Relaxed surfaces of KAlTe2 (C2/c)

Miller indices refer to the conventional cell with roughly a = 11.8 Å, b = 11.8 Å, c = 16.4 Å, beta = 100.3°. A slab's termination, or an adsorbate's site, needn't be the most stable one. Unless it was free, the lattice is the bulk crystal's, which may come from another functional.

A (111) slab (16 Al, 16 K and 32 Te atoms), relaxed in r2SCAN+rVV10 with the first 26 atoms held:
64
Lattice="8.3521 0 0 -2.0754 19.197 0 0 0 28.494" pbc="T T F"
Te 7.305 0.287 11.943
Te 3.138 0.325 11.962
Te -1.107 15.776 12.117
Te 3.222 15.773 12.119
Te 1.053 12.147 12.169
K 1.046 8.575 12.337
K 5.24 12.815 12.589
Te 5.219 9.35 12.849
Te 3.053 5.605 13.002
Te 7.388 5.605 12.998
K 1.037 2.639 13.483
K 5.224 2.724 13.528
Al 5.221 6.876 13.702
Al 1.056 12.322 14.792
K 1.052 16.473 14.966
K 5.24 16.558 15.011
Te -1.111 13.592 15.496
Te 3.224 13.592 15.492
Te 1.058 9.847 15.645
K 1.037 6.382 15.905
K 5.231 10.622 16.157
Te 5.224 7.05 16.325
Te 3.055 3.424 16.375
Te 7.384 3.421 16.377
Te 3.139 18.872 16.532
Te -1.029 18.91 16.551
Te -1.144 18.09 8.436
Te 3.228 18.138 8.431
Al 1.055 16.825 8.474
Te 1.144 14.336 8.633
K 3.092 1.742 8.717
K 7.297 1.854 8.713
K 0.577 10.793 8.878
K 5.147 14.919 9.053
Te 7.267 7.899 9.258
Te 3.007 8.07 9.336
Te 5.408 11.611 9.299
Te 1.04 4.217 9.716
Te 5.158 4.172 9.693
Al 5.204 9.223 10.198
Al 7.248 5.619 10.387
Al 3.124 5.724 10.377
Al -1.016 18.145 11.118
Al 3.131 18.141 11.113
Al 1.057 14.549 11.293
Al 5.219 4.648 17.201
Al 3.145 1.056 17.381
Al 7.293 1.052 17.376
Al 3.153 13.473 18.117
Al -0.972 13.578 18.107
Al 1.072 9.974 18.296
Te 1.119 15.025 18.801
Te 5.237 14.98 18.778
Te 0.869 7.586 19.195
Te 3.27 11.127 19.158
Te -0.99 11.298 19.236
K 1.13 4.278 19.441
K 5.7 8.404 19.616
K -1.02 17.343 19.781
K 3.185 17.455 19.777
Te 5.133 4.861 19.861
Al 5.222 2.372 20.02
Te 3.049 1.059 20.063
Te 7.421 1.107 20.058
